Relaxed structures from a DFT study of the etch step (*O)SiF3 + COF2(g) → *OCOF + SiF4(g) (COF2 breaking the last Si-O back bond; once the site has reacted with 2 HF) on α-cristobalite SiO2(101) with 4.9 single silanols per nm²

They can include metastable forms, forms that only their symmetry keeps from distorting, and reference structures, such as a clean host or a free molecule. Many lattices were held, and may come from another functional. Learned potentials proposed many of the starting structures, and made any amorphous part.

A slab (1 C, 5 F, 17 H, 64 O and 32 Si atoms), relaxed in r2SCAN+rVV10 with the first 40 atoms held:
119
Lattice="12.8567 0 0 -2.0524 12.6918 0 0 0 25" pbc="T T F"
H 7.08 2.814 6
H 3.353 5.987 6
H -0.375 9.16 6
H 8.755 12.333 6
H 1.73 0.184 6.474
H 10.859 3.357 6.474
H 7.132 6.53 6.474
H 3.405 9.703 6.474
O 5.86 1.102 7.332
O 2.133 4.275 7.332
O 11.262 7.448 7.332
O 7.535 10.621 7.332
Si 6.589 2.542 7.355
Si 2.862 5.715 7.355
Si -0.866 8.888 7.355
Si 8.264 12.061 7.355
Si 2.254 0.295 7.843
O 9.267 0.518 7.774
Si 11.383 3.467 7.843
O 5.539 3.691 7.774
Si 7.656 6.64 7.843
O 1.812 6.864 7.774
Si 3.929 9.813 7.843
O 10.941 10.037 7.774
O 0 2.816 7.898
O 9.129 5.989 7.898
O 5.402 9.162 7.898
O 1.675 12.335 7.898
Si 5.232 0.017 8.345
O 2.383 1.84 8.29
Si 1.505 3.19 8.345
O 11.512 5.013 8.29
Si 10.634 6.363 8.345
O 7.785 8.186 8.29
Si 6.907 9.536 8.345
O 4.058 11.358 8.29
O 7.806 2.577 8.414
O 4.078 5.75 8.414
O 0.351 8.923 8.414
O 9.481 12.096 8.414
Si 9.105 1.719 8.847
Si 5.38 4.894 8.848
O 10.408 2.669 8.869
O 6.679 5.851 8.86
Si 1.651 8.064 8.852
O 2.953 9.022 8.862
Si 10.778 11.235 8.851
O -0.779 12.195 8.861
O 1.525 3.851 9.817
O 10.662 7.063 9.799
O 6.966 10.155 9.828
O 5.25 0.617 9.855
O 5.215 4.295 10.335
O 1.469 7.465 10.34
O 10.552 10.655 10.338
O 8.904 1.12 10.355
H 5.57 12.09 10.859
O 9.062 5.575 11.207
Si 9.952 6.922 11.234
O 1.526 11.769 11.176
Si 4.49 0.418 11.279
O 0.048 2.271 11.28
Si 0.86 3.67 11.272
O 5.356 8.678 11.343
Si 6.228 10.028 11.258
O 5.258 11.335 11.382
O 3.602 1.73 11.608
O -0.136 4.903 11.584
O 8.99 8.174 11.553
Si 9.45 1.555 11.83
O 9.631 3.148 11.942
Si 5.696 4.604 11.852
Si 1.924 7.76 11.87
Si 11.026 10.91 11.867
O 10.859 0.852 12.145
O 7.165 3.991 12.14
O 5.796 6.192 12.109
O 2.028 9.346 12.132
O -0.406 10.209 12.117
O -1.663 12.493 12.141
O 3.377 7.131 12.171
Si 8.707 4.434 12.294
Si 1.124 10.675 12.319
H 4.164 12.258 12.334
Si 12.429 1.168 12.367
O 2.018 3.671 12.4
O 11.101 6.859 12.371
Si 4.923 7.522 12.409
O 7.349 10.067 12.417
O 5.537 0.252 12.515
Si -0.414 6.026 12.724
Si 8.692 9.232 12.749
Si 3.377 2.862 12.751
O 4.633 3.875 12.825
O 0.844 7.03 12.835
O 8.346 1.038 12.894
O 9.937 10.25 12.858
O 9.004 4.945 13.805
O 1.296 11.305 13.8
O -0.195 1.729 13.88
O 5.141 8.036 13.924
H 2.135 11.748 13.968
H 9.932 4.951 14.09
O -0.795 5.313 14.141
O 8.349 8.472 14.144
H 0.704 1.648 14.229
O 3.073 2.204 14.206
H 6.046 8.2 14.22
Si 7.746 1.069 14.37
H 8.883 7.716 14.408
F 6.536 2.057 14.532
H -0.224 4.612 14.471
H 3.821 1.885 14.718
F 8.696 12.083 14.85
F 5.214 12.326 14.782
F 8.842 1.536 15.393
O 10.807 11.815 15.496
C 9.748 12.307 15.617
F 11.439 0.468 16.55

A slab (1 C, 5 F, 17 H, 64 O and 32 Si atoms), relaxed in r2SCAN+rVV10 with the first 40 atoms held:
119
Lattice="12.8567 0 0 -2.0524 12.6918 0 0 0 25" pbc="T T F"
H 7.08 2.814 6
H 3.353 5.987 6
H -0.375 9.16 6
H 8.755 12.333 6
H 1.73 0.184 6.474
H 10.859 3.357 6.474
H 7.132 6.53 6.474
H 3.405 9.703 6.474
O 5.86 1.102 7.332
O 2.133 4.275 7.332
O 11.262 7.448 7.332
O 7.535 10.621 7.332
Si 6.589 2.542 7.355
Si 2.862 5.715 7.355
Si -0.866 8.888 7.355
Si 8.264 12.061 7.355
Si 2.254 0.295 7.843
O 9.267 0.518 7.774
Si 11.383 3.467 7.843
O 5.539 3.691 7.774
Si 7.656 6.64 7.843
O 1.812 6.864 7.774
Si 3.929 9.813 7.843
O 10.941 10.037 7.774
O 0 2.816 7.898
O 9.129 5.989 7.898
O 5.402 9.162 7.898
O 1.675 12.335 7.898
Si 5.232 0.017 8.345
O 2.383 1.84 8.29
Si 1.505 3.19 8.345
O 11.512 5.013 8.29
Si 10.634 6.363 8.345
O 7.785 8.186 8.29
Si 6.907 9.536 8.345
O 4.058 11.358 8.29
O 7.806 2.577 8.414
O 4.078 5.75 8.414
O 0.351 8.923 8.414
O 9.481 12.096 8.414
Si 9.106 1.722 8.842
Si 10.778 11.237 8.85
O 10.41 2.672 8.873
Si 5.377 4.892 8.856
O 6.68 5.848 8.862
Si 1.65 8.062 8.854
O 2.953 9.021 8.864
O -0.776 12.191 8.864
O 1.548 3.91 9.783
O 10.659 7.04 9.809
O 6.946 10.156 9.829
O 5.253 0.596 9.863
O 5.212 4.293 10.347
O 1.459 7.47 10.343
O 10.533 10.667 10.337
O 8.922 1.126 10.355
H 5.374 11.932 10.837
O 0.232 2.196 11.193
Si 0.916 3.662 11.238
O 9.12 5.489 11.228
Si 4.522 0.401 11.308
Si 9.975 6.863 11.254
O 5.464 8.553 11.347
Si 6.237 9.965 11.27
O 1.642 11.697 11.253
O 5.177 11.195 11.431
O 3.539 1.662 11.591
O -0.165 4.811 11.583
O 9.008 8.109 11.586
Si 9.583 1.489 11.788
Si 5.709 4.518 11.877
Si 1.943 7.689 11.877
Si 11.065 10.871 11.852
O 11.022 0.831 12.009
O -0.367 10.142 12.018
O 9.647 3.062 12.054
O 7.19 3.912 12.117
O 3.406 7.057 12.114
O 5.806 6.09 12.218
O 2.057 9.261 12.224
O -1.553 12.436 12.184
Si 12.58 1.148 12.319
O 2.093 3.742 12.337
Si 8.719 4.369 12.327
Si 1.15 10.594 12.345
O 11.138 6.813 12.378
Si 4.943 7.445 12.421
O 7.391 10.054 12.397
O 5.582 0.429 12.535
H 4.225 12.443 12.513
Si 3.356 2.807 12.729
Si -0.401 5.941 12.728
O 4.682 3.724 12.843
O 0.88 6.919 12.828
Si 8.72 9.202 12.754
O 8.581 0.708 12.873
O 9.981 10.213 12.856
O -0.078 1.804 13.789
O 8.981 4.93 13.826
O 1.203 11.205 13.843
O 5.077 8.01 13.928
C 8.874 0.458 14.129
H 0.833 1.8 14.128
H 9.902 4.925 14.129
O -0.783 5.219 14.139
O 2.881 2.179 14.152
O 8.369 8.468 14.158
H 5.959 8.228 14.256
H 2.048 11.162 14.304
H -0.323 4.402 14.368
H 8.853 7.672 14.402
F 9.805 1.313 14.593
H 3.439 1.59 14.67
O 6.345 12.314 14.824
F 6.504 1.55 15.079
F 3.729 11.698 15.119
Si 5.889 0.367 15.889
F 4.395 0.786 16.178
F 6.628 0.169 17.242

A slab (1 C, 5 F, 17 H, 64 O and 32 Si atoms), relaxed in r2SCAN+rVV10 with the first 40 atoms held:
119
Lattice="12.8567 0 0 -2.0524 12.6918 0 0 0 25" pbc="T T F"
H 7.08 2.814 6
H 3.353 5.987 6
H -0.375 9.16 6
H 8.755 12.333 6
H 1.73 0.184 6.474
H 10.859 3.357 6.474
H 7.132 6.53 6.474
H 3.405 9.703 6.474
O 5.86 1.102 7.332
O 2.133 4.275 7.332
O 11.262 7.448 7.332
O 7.535 10.621 7.332
Si 6.589 2.542 7.355
Si 2.862 5.715 7.355
Si -0.866 8.888 7.355
Si 8.264 12.061 7.355
Si 2.254 0.295 7.843
O 9.267 0.518 7.774
Si 11.383 3.467 7.843
O 5.539 3.691 7.774
Si 7.656 6.64 7.843
O 1.812 6.864 7.774
Si 3.929 9.813 7.843
O 10.941 10.037 7.774
O 0 2.816 7.898
O 9.129 5.989 7.898
O 5.402 9.162 7.898
O 1.675 12.335 7.898
Si 5.232 0.017 8.345
O 2.383 1.84 8.29
Si 1.505 3.19 8.345
O 11.512 5.013 8.29
Si 10.634 6.363 8.345
O 7.785 8.186 8.29
Si 6.907 9.536 8.345
O 4.058 11.358 8.29
O 7.806 2.577 8.414
O 4.078 5.75 8.414
O 0.351 8.923 8.414
O 9.481 12.096 8.414
Si 10.775 11.235 8.845
Si 9.107 1.719 8.852
O 10.409 2.673 8.868
Si 5.378 4.892 8.853
O 6.679 5.849 8.862
Si 1.651 8.067 8.856
O 2.955 9.021 8.863
O -0.777 12.19 8.865
O 5.27 0.615 9.847
O 1.528 3.867 9.81
O 10.667 7.056 9.8
O 6.94 10.153 9.832
O 5.202 4.293 10.341
O 10.517 10.639 10.32
O 8.941 1.129 10.365
O 1.461 7.513 10.362
H 5.457 12.033 10.967
O 9.078 5.525 11.185
Si 9.949 6.886 11.227
O 1.633 11.725 11.22
Si 4.517 0.427 11.273
O 0.109 2.242 11.268
Si 0.877 3.668 11.267
Si 6.221 9.99 11.272
O 5.414 8.596 11.356
O 5.187 11.238 11.449
O 3.543 1.702 11.507
O 8.975 8.129 11.545
O -0.148 4.873 11.591
Si 9.49 1.528 11.847
Si 11.023 10.872 11.836
Si 5.678 4.541 11.873
Si 1.916 7.761 11.903
O 9.638 3.121 12.022
O -0.396 10.174 12.031
O 7.164 3.953 12.127
O -1.641 12.448 12.131
O 10.916 0.854 12.167
O 5.759 6.118 12.193
O 3.369 7.122 12.17
Si 8.697 4.413 12.299
O 2.015 9.331 12.268
Si 1.113 10.672 12.341
Si 12.49 1.147 12.363
O 2.042 3.695 12.389
O 11.094 6.835 12.368
Si 4.919 7.481 12.436
O 7.371 10.057 12.408
O 5.558 0.439 12.514
H 4.08 12.346 12.543
Si 3.349 2.784 12.701
Si -0.425 6 12.727
Si 8.696 9.193 12.739
O 4.637 3.75 12.828
O 0.836 6.999 12.844
O 8.415 0.936 12.898
O 9.959 10.199 12.85
O 8.972 5.003 13.79
O 1.219 11.43 13.772
O -0.054 1.693 13.868
O 5.113 8.021 13.944
H 0.894 1.786 14.075
O 2.963 2.014 14.088
H 9.894 4.991 14.09
O -0.817 5.294 14.145
O 8.37 8.423 14.134
H 6.011 8.202 14.249
H 3.439 1.192 14.27
H 8.762 7.556 14.284
Si 7.935 0.916 14.419
H 0.524 11.272 14.423
H -0.255 4.59 14.484
F 6.946 2.084 14.745
F 5.186 12.239 14.73
F 9.46 11.986 15.185
O -1.195 11.796 15.347
F 9.17 1.067 15.38
C 10.639 12.292 15.662
F 12.543 0.517 16.585

A slab (1 C, 5 F, 17 H, 64 O and 32 Si atoms), relaxed in r2SCAN+rVV10 with the first 40 atoms held:
119
Lattice="12.8567 0 0 -2.0524 12.6918 0 0 0 25" pbc="T T F"
H 7.08 2.814 6
H 3.353 5.987 6
H -0.375 9.16 6
H 8.755 12.333 6
H 1.73 0.184 6.474
H 10.859 3.357 6.474
H 7.132 6.53 6.474
H 3.405 9.703 6.474
O 5.86 1.102 7.332
O 2.133 4.275 7.332
O 11.262 7.448 7.332
O 7.535 10.621 7.332
Si 6.589 2.542 7.355
Si 2.862 5.715 7.355
Si -0.866 8.888 7.355
Si 8.264 12.061 7.355
Si 2.254 0.295 7.843
O 9.267 0.518 7.774
Si 11.383 3.467 7.843
O 5.539 3.691 7.774
Si 7.656 6.64 7.843
O 1.812 6.864 7.774
Si 3.929 9.813 7.843
O 10.941 10.037 7.774
O 0 2.816 7.898
O 9.129 5.989 7.898
O 5.402 9.162 7.898
O 1.675 12.335 7.898
Si 5.232 0.017 8.345
O 2.383 1.84 8.29
Si 1.505 3.19 8.345
O 11.512 5.013 8.29
Si 10.634 6.363 8.345
O 7.785 8.186 8.29
Si 6.907 9.536 8.345
O 4.058 11.358 8.29
O 7.806 2.577 8.414
O 4.078 5.75 8.414
O 0.351 8.923 8.414
O 9.481 12.096 8.414
Si 1.644 8.064 8.849
Si 9.106 1.721 8.852
O 10.409 2.672 8.87
Si 5.378 4.895 8.856
O 6.681 5.849 8.862
O 2.954 9.015 8.866
Si 10.78 11.238 8.851
O -0.775 12.193 8.863
O 1.549 3.872 9.804
O 10.684 7.051 9.8
O 6.953 10.123 9.847
O 5.26 0.599 9.855
O 1.381 7.48 10.328
O 10.557 10.676 10.346
O 8.924 1.14 10.367
O 5.2 4.333 10.361
H 5.526 11.969 10.93
O 0.134 2.197 11.203
Si 0.888 3.63 11.248
O 9.104 5.502 11.172
Si 9.981 6.861 11.229
O 1.624 11.675 11.209
Si 4.519 0.372 11.282
O 5.401 8.558 11.346
Si 6.247 9.929 11.294
O 5.247 11.212 11.466
O 3.554 1.639 11.568
O -0.16 4.812 11.579
O 9.012 8.105 11.553
Si 1.897 7.675 11.849
Si 9.486 1.518 11.85
Si 5.674 4.544 11.899
Si 11.045 10.902 11.873
O 3.358 7.015 11.983
O 10.921 0.848 12.119
O 9.627 3.107 12.073
O 7.165 3.958 12.124
O -0.382 10.195 12.098
O 2.032 9.244 12.219
O -1.62 12.47 12.214
Si 8.698 4.415 12.303
O 5.755 6.107 12.306
Si 1.159 10.6 12.34
Si 12.486 1.169 12.353
O 2.05 3.661 12.372
O 11.125 6.796 12.368
Si 4.855 7.452 12.41
O 7.38 9.956 12.446
H 4.168 12.281 12.421
O 5.581 0.323 12.508
Si 3.349 2.76 12.724
Si -0.416 5.927 12.729
O 4.643 3.722 12.834
O 0.858 6.916 12.835
Si 8.751 9.156 12.76
O 8.426 0.894 12.9
O 9.954 10.23 12.854
O -0.127 1.85 13.811
O 8.953 5.054 13.78
O 1.321 11.253 13.823
O 4.858 8.11 13.875
H 0.784 1.809 14.144
O 2.958 2.044 14.136
H 9.869 5.036 14.099
O -0.803 5.191 14.131
H 8.686 7.396 14.149
O 8.612 8.36 14.171
H 2.18 11.144 14.244
H -0.408 4.33 14.311
Si 7.885 0.87 14.398
H 3.435 1.239 14.366
H 5.388 7.788 14.619
F 6.864 2.023 14.683
F 5.141 12.184 14.698
F 9.073 1.034 15.413
F 6.781 9.864 15.784
O 6.495 7.686 16.092
C 7.096 8.689 16.267
F 8.145 8.816 17.035

A slab (1 C, 5 F, 17 H, 64 O and 32 Si atoms), relaxed in r2SCAN+rVV10 with the first 40 atoms held:
119
Lattice="12.8567 0 0 -2.0524 12.6918 0 0 0 25" pbc="T T F"
H 7.08 2.814 6
H 3.353 5.987 6
H -0.375 9.16 6
H 8.755 12.333 6
H 1.73 0.184 6.474
H 10.859 3.357 6.474
H 7.132 6.53 6.474
H 3.405 9.703 6.474
O 5.86 1.102 7.332
O 2.133 4.275 7.332
O 11.262 7.448 7.332
O 7.535 10.621 7.332
Si 6.589 2.542 7.355
Si 2.862 5.715 7.355
Si -0.866 8.888 7.355
Si 8.264 12.061 7.355
Si 2.254 0.295 7.843
O 9.267 0.518 7.774
Si 11.383 3.467 7.843
O 5.539 3.691 7.774
Si 7.656 6.64 7.843
O 1.812 6.864 7.774
Si 3.929 9.813 7.843
O 10.941 10.037 7.774
O 0 2.816 7.898
O 9.129 5.989 7.898
O 5.402 9.162 7.898
O 1.675 12.335 7.898
Si 5.232 0.017 8.345
O 2.383 1.84 8.29
Si 1.505 3.19 8.345
O 11.512 5.013 8.29
Si 10.634 6.363 8.345
O 7.785 8.186 8.29
Si 6.907 9.536 8.345
O 4.058 11.358 8.29
O 7.806 2.577 8.414
O 4.078 5.75 8.414
O 0.351 8.923 8.414
O 9.481 12.096 8.414
Si 9.105 1.719 8.851
O 10.408 2.67 8.868
Si 5.378 4.892 8.853
O 6.678 5.85 8.861
Si 1.651 8.066 8.853
O 2.954 9.021 8.864
Si 10.778 11.236 8.851
O -0.777 12.194 8.862
O 5.258 0.618 9.847
O 1.529 3.875 9.805
O 10.662 7.057 9.801
O 6.953 10.15 9.832
O 5.201 4.299 10.344
O 1.458 7.491 10.35
O 10.554 10.658 10.339
O 8.919 1.124 10.362
H 5.511 12.04 10.884
O 0.085 2.265 11.25
O 9.055 5.563 11.204
Si 9.945 6.911 11.232
O 1.581 11.744 11.201
Si 4.504 0.424 11.272
Si 0.866 3.683 11.257
Si 6.227 10 11.268
O 5.393 8.623 11.355
O 5.221 11.279 11.409
O 3.555 1.706 11.549
O 8.987 8.167 11.545
O -0.153 4.895 11.575
Si 9.467 1.547 11.839
Si 5.674 4.559 11.875
Si 1.918 7.748 11.885
Si 11.033 10.914 11.867
O 9.628 3.142 11.974
O 10.891 0.869 12.149
O 7.156 3.965 12.133
O -0.389 10.229 12.107
O -1.65 12.494 12.148
O 5.768 6.139 12.182
O 3.37 7.112 12.162
O 2.036 9.326 12.207
Si 8.691 4.426 12.298
Si 1.144 10.668 12.341
Si 12.461 1.184 12.357
O 2.033 3.712 12.376
O 11.093 6.853 12.372
Si 4.916 7.492 12.428
O 7.359 10.066 12.417
H 4.159 12.331 12.395
O 5.565 0.365 12.497
Si 3.338 2.811 12.717
Si -0.429 6.01 12.722
Si 8.7 9.223 12.745
O 4.623 3.785 12.832
O 0.834 7.011 12.838
O 8.389 0.988 12.906
O 9.95 10.239 12.856
O 8.978 4.967 13.802
O 1.313 11.332 13.816
O -0.126 1.779 13.851
O 5.098 8.04 13.937
H 0.809 1.799 14.121
O 2.934 2.076 14.115
H 9.903 4.964 14.093
O -0.813 5.288 14.133
O 8.365 8.453 14.137
H 3.376 1.247 14.332
H 5.996 8.203 14.251
H 2.156 11.2 14.258
Si 7.802 1.015 14.388
H -0.287 4.537 14.424
H 8.843 7.645 14.35
F 6.71 2.116 14.595
F 5.132 12.304 14.733
F 9.055 12.134 14.977
F 8.946 1.306 15.425
O -1.642 11.924 15.457
C 10.16 12.405 15.643
F 11.913 0.594 16.573

A slab (1 C, 5 F, 17 H, 64 O and 32 Si atoms), relaxed in r2SCAN+rVV10 with the first 40 atoms held:
119
Lattice="12.8567 0 0 -2.0524 12.6918 0 0 0 25" pbc="T T F"
H 7.08 2.814 6
H 3.353 5.987 6
H -0.375 9.16 6
H 8.755 12.333 6
H 1.73 0.184 6.474
H 10.859 3.357 6.474
H 7.132 6.53 6.474
H 3.405 9.703 6.474
O 5.86 1.102 7.332
O 2.133 4.275 7.332
O 11.262 7.448 7.332
O 7.535 10.621 7.332
Si 6.589 2.542 7.355
Si 2.862 5.715 7.355
Si -0.866 8.888 7.355
Si 8.264 12.061 7.355
Si 2.254 0.295 7.843
O 9.267 0.518 7.774
Si 11.383 3.467 7.843
O 5.539 3.691 7.774
Si 7.656 6.64 7.843
O 1.812 6.864 7.774
Si 3.929 9.813 7.843
O 10.941 10.037 7.774
O 0 2.816 7.898
O 9.129 5.989 7.898
O 5.402 9.162 7.898
O 1.675 12.335 7.898
Si 5.232 0.017 8.345
O 2.383 1.84 8.29
Si 1.505 3.19 8.345
O 11.512 5.013 8.29
Si 10.634 6.363 8.345
O 7.785 8.186 8.29
Si 6.907 9.536 8.345
O 4.058 11.358 8.29
O 7.806 2.577 8.414
O 4.078 5.75 8.414
O 0.351 8.923 8.414
O 9.481 12.096 8.414
Si 1.644 8.063 8.849
Si 9.107 1.72 8.851
O 10.409 2.672 8.87
Si 5.378 4.895 8.857
O 6.681 5.849 8.862
O 2.953 9.015 8.866
Si 10.78 11.238 8.85
O -0.775 12.193 8.863
O 1.549 3.872 9.803
O 10.684 7.051 9.8
O 6.952 10.122 9.848
O 5.26 0.599 9.855
O 1.384 7.48 10.329
O 10.556 10.677 10.345
O 8.923 1.139 10.366
O 5.202 4.333 10.361
H 5.521 11.97 10.927
O 0.133 2.201 11.204
Si 0.887 3.633 11.248
O 9.099 5.507 11.174
Si 9.98 6.864 11.229
O 1.623 11.681 11.215
Si 4.518 0.378 11.283
Si 6.247 9.932 11.295
O 5.402 8.561 11.353
O 9.015 8.112 11.549
O 5.246 11.215 11.467
O 3.552 1.647 11.563
O -0.16 4.816 11.575
Si 9.487 1.519 11.847
Si 5.676 4.546 11.899
Si 1.897 7.676 11.851
Si 11.046 10.905 11.872
O 3.358 7.018 11.989
O 10.922 0.849 12.117
O 9.628 3.109 12.062
O 7.166 3.958 12.128
O -0.381 10.197 12.095
O 2.032 9.246 12.22
O -1.618 12.473 12.21
Si 8.699 4.415 12.302
O 5.757 6.11 12.305
Si 1.159 10.601 12.342
Si 12.487 1.171 12.353
O 2.048 3.665 12.374
O 11.123 6.797 12.369
Si 4.856 7.453 12.415
O 7.381 9.961 12.446
H 4.163 12.291 12.428
O 5.58 0.337 12.507
Si 3.349 2.764 12.722
Si -0.418 5.929 12.728
O 4.643 3.725 12.834
O 0.855 6.92 12.835
Si 8.753 9.16 12.758
O 8.428 0.899 12.9
O 9.955 10.235 12.854
O -0.127 1.848 13.812
O 8.96 5.048 13.781
O 1.32 11.25 13.827
O 4.858 8.103 13.883
H 0.783 1.804 14.147
O 2.96 2.045 14.133
H 9.878 5.031 14.095
O -0.803 5.19 14.129
H 8.7 7.398 14.144
O 8.616 8.36 14.167
H -0.404 4.33 14.31
H 2.161 11.102 14.269
Si 7.906 0.828 14.402
H 3.45 1.249 14.369
H 5.406 7.791 14.62
F 6.899 1.979 14.737
F 5.15 12.139 14.661
F 9.106 0.944 15.408
F 6.823 9.868 15.785
O 6.521 7.694 16.1
C 7.132 8.692 16.268
F 8.188 8.81 17.029

A slab (1 C, 1 F, 17 H, 64 O and 31 Si atoms), relaxed in r2SCAN+rVV10 with the first 40 atoms held:
114
Lattice="12.8567 0 0 -2.0524 12.6918 0 0 0 25" pbc="T T F"
H 7.08 2.814 6
H 3.353 5.987 6
H -0.375 9.16 6
H 8.755 12.333 6
H 1.73 0.184 6.474
H 10.859 3.357 6.474
H 7.132 6.53 6.474
H 3.405 9.703 6.474
O 5.86 1.102 7.332
O 2.133 4.275 7.332
O 11.262 7.448 7.332
O 7.535 10.621 7.332
Si 6.589 2.542 7.355
Si 2.862 5.715 7.355
Si -0.866 8.888 7.355
Si 8.264 12.061 7.355
Si 2.254 0.295 7.843
O 9.267 0.518 7.774
Si 11.383 3.467 7.843
O 5.539 3.691 7.774
Si 7.656 6.64 7.843
O 1.812 6.864 7.774
Si 3.929 9.813 7.843
O 10.941 10.037 7.774
O 0 2.816 7.898
O 9.129 5.989 7.898
O 5.402 9.162 7.898
O 1.675 12.335 7.898
Si 5.232 0.017 8.345
O 2.383 1.84 8.29
Si 1.505 3.19 8.345
O 11.512 5.013 8.29
Si 10.634 6.363 8.345
O 7.785 8.186 8.29
Si 6.907 9.536 8.345
O 4.058 11.358 8.29
O 7.806 2.577 8.414
O 4.078 5.75 8.414
O 0.351 8.923 8.414
O 9.481 12.096 8.414
Si 9.105 1.719 8.846
Si 1.653 8.066 8.849
Si 10.778 11.237 8.847
O 10.407 2.676 8.867
Si 5.376 4.889 8.854
O 6.682 5.842 8.865
O 2.956 9.026 8.872
O -0.774 12.19 8.866
O 5.262 0.642 9.828
O 1.529 3.864 9.813
O 10.676 7.013 9.82
O 6.897 10.177 9.828
O 5.168 4.291 10.34
O 1.48 7.493 10.348
O 10.556 10.647 10.332
O 8.948 1.129 10.354
O 5.7 8.308 11.247
Si 4.598 0.411 11.28
O 0.203 2.196 11.296
Si 0.938 3.639 11.296
O 9.179 5.465 11.306
Si 10.041 6.832 11.288
Si 6.263 9.83 11.272
O 1.763 11.675 11.251
O 3.536 1.59 11.575
O 9.063 8.074 11.606
O 5.016 10.825 11.63
O -0.094 4.824 11.666
H 4.169 10.361 11.702
Si 9.573 1.452 11.801
Si -1.75 10.853 11.838
Si 5.729 4.399 11.857
Si 2.022 7.699 11.861
O 10.994 0.754 12.044
O 7.223 3.784 11.952
O 3.492 7.068 12.043
O -0.303 10.137 11.986
O 9.694 3.021 12.101
O 2.151 9.281 12.228
O -1.535 12.417 12.176
Si 8.713 4.299 12.315
O 5.838 5.935 12.329
Si 1.21 10.602 12.323
H 4.38 12.514 12.346
O 5.714 0.471 12.447
Si 12.545 1.099 12.37
O 2.145 3.679 12.372
O 11.219 6.808 12.393
Si 5.049 7.338 12.383
O 7.443 10.033 12.359
Si 3.383 2.708 12.74
Si 8.767 9.187 12.746
O 4.74 3.581 12.836
Si -0.3 5.978 12.796
O 0.974 6.973 12.846
O 8.539 0.695 12.873
O 10.047 10.176 12.858
O 8.875 4.901 13.819
O 5.162 8.032 13.84
O 1.328 11.313 13.783
O -0.185 1.664 13.879
C 8.109 1.123 14.035
O 2.977 1.994 14.145
H 0.709 1.834 14.212
H 6.048 8.2 14.187
O 8.398 8.471 14.161
H 3.403 1.15 14.337
O -0.447 5.368 14.285
H 8.877 7.669 14.398
O 8.182 2.211 14.521
H 8.621 4.261 14.498
H 11.641 4.814 14.452
H 1.224 10.766 14.566
F 7.532 0.113 14.678

A slab (1 C, 1 F, 17 H, 64 O and 31 Si atoms), relaxed in r2SCAN+rVV10 with the first 40 atoms held:
114
Lattice="12.8567 0 0 -2.0524 12.6918 0 0 0 25" pbc="T T F"
H 7.08 2.814 6
H 3.353 5.987 6
H -0.375 9.16 6
H 8.755 12.333 6
H 1.73 0.184 6.474
H 10.859 3.357 6.474
H 7.132 6.53 6.474
H 3.405 9.703 6.474
O 5.86 1.102 7.332
O 2.133 4.275 7.332
O 11.262 7.448 7.332
O 7.535 10.621 7.332
Si 6.589 2.542 7.355
Si 2.862 5.715 7.355
Si -0.866 8.888 7.355
Si 8.264 12.061 7.355
Si 2.254 0.295 7.843
O 9.267 0.518 7.774
Si 11.383 3.467 7.843
O 5.539 3.691 7.774
Si 7.656 6.64 7.843
O 1.812 6.864 7.774
Si 3.929 9.813 7.843
O 10.941 10.037 7.774
O 0 2.816 7.898
O 9.129 5.989 7.898
O 5.402 9.162 7.898
O 1.675 12.335 7.898
Si 5.232 0.017 8.345
O 2.383 1.84 8.29
Si 1.505 3.19 8.345
O 11.512 5.013 8.29
Si 10.634 6.363 8.345
O 7.785 8.186 8.29
Si 6.907 9.536 8.345
O 4.058 11.358 8.29
O 7.806 2.577 8.414
O 4.078 5.75 8.414
O 0.351 8.923 8.414
O 9.481 12.096 8.414
Si 9.098 1.721 8.836
O 10.41 2.666 8.872
Si 5.38 4.89 8.855
O 6.681 5.849 8.863
Si 1.651 8.065 8.854
O 2.956 9.022 8.873
Si 10.778 11.238 8.852
O -0.772 12.19 8.867
O 5.256 0.631 9.835
O 1.564 3.836 9.823
O 10.68 7.024 9.815
O 6.91 10.172 9.829
O 8.851 1.14 10.329
O 5.222 4.291 10.346
O 10.559 10.671 10.348
O 1.464 7.491 10.353
O 9.282 5.323 11.213
O 5.637 8.334 11.229
Si 4.622 0.408 11.305
O 0.311 2.117 11.32
Si 0.999 3.579 11.309
Si 10.04 6.754 11.266
Si 6.26 9.83 11.267
O 1.819 11.649 11.296
O 3.542 1.572 11.61
O -0.077 4.74 11.645
O 9.003 7.936 11.629
O 5.065 10.877 11.632
Si 9.572 1.359 11.741
H 4.197 10.458 11.713
O 11.012 0.666 11.768
Si 5.758 4.429 11.872
Si 1.992 7.662 11.876
Si 11.095 10.821 11.868
O 7.255 3.837 12.042
O 3.467 7.037 12.047
O -0.296 10.146 11.989
O 9.673 2.896 12.185
Si 12.488 1.061 12.331
Si 8.783 4.251 12.324
O 5.849 5.976 12.315
O 2.11 9.232 12.283
O -1.592 12.365 12.318
O 2.177 3.663 12.41
O 11.217 6.756 12.375
Si 5.018 7.353 12.374
O 7.453 9.977 12.355
Si 1.217 10.587 12.353
H 4.476 12.67 12.382
O 5.735 0.527 12.465
Si 8.751 9.088 12.745
O 8.597 0.513 12.812
Si 3.431 2.694 12.783
O 4.759 3.615 12.83
Si -0.325 5.891 12.758
O 0.951 6.885 12.843
O 10.05 10.052 12.838
O 12.407 1.76 13.789
O 8.989 4.883 13.809
O 5.122 8.056 13.827
O 1.331 11.299 13.812
C 8.957 0.242 14.044
H 9.898 4.878 14.144
O 3.147 2.016 14.218
O -0.701 5.208 14.189
H 6.004 8.209 14.19
O 8.37 8.4 14.169
H 3.408 1.095 14.329
H 11.685 1.432 14.347
H -0.241 4.391 14.418
H 8.749 7.536 14.365
O 9.932 0.596 14.638
H 1.219 10.759 14.598
F 5.984 12.166 14.609
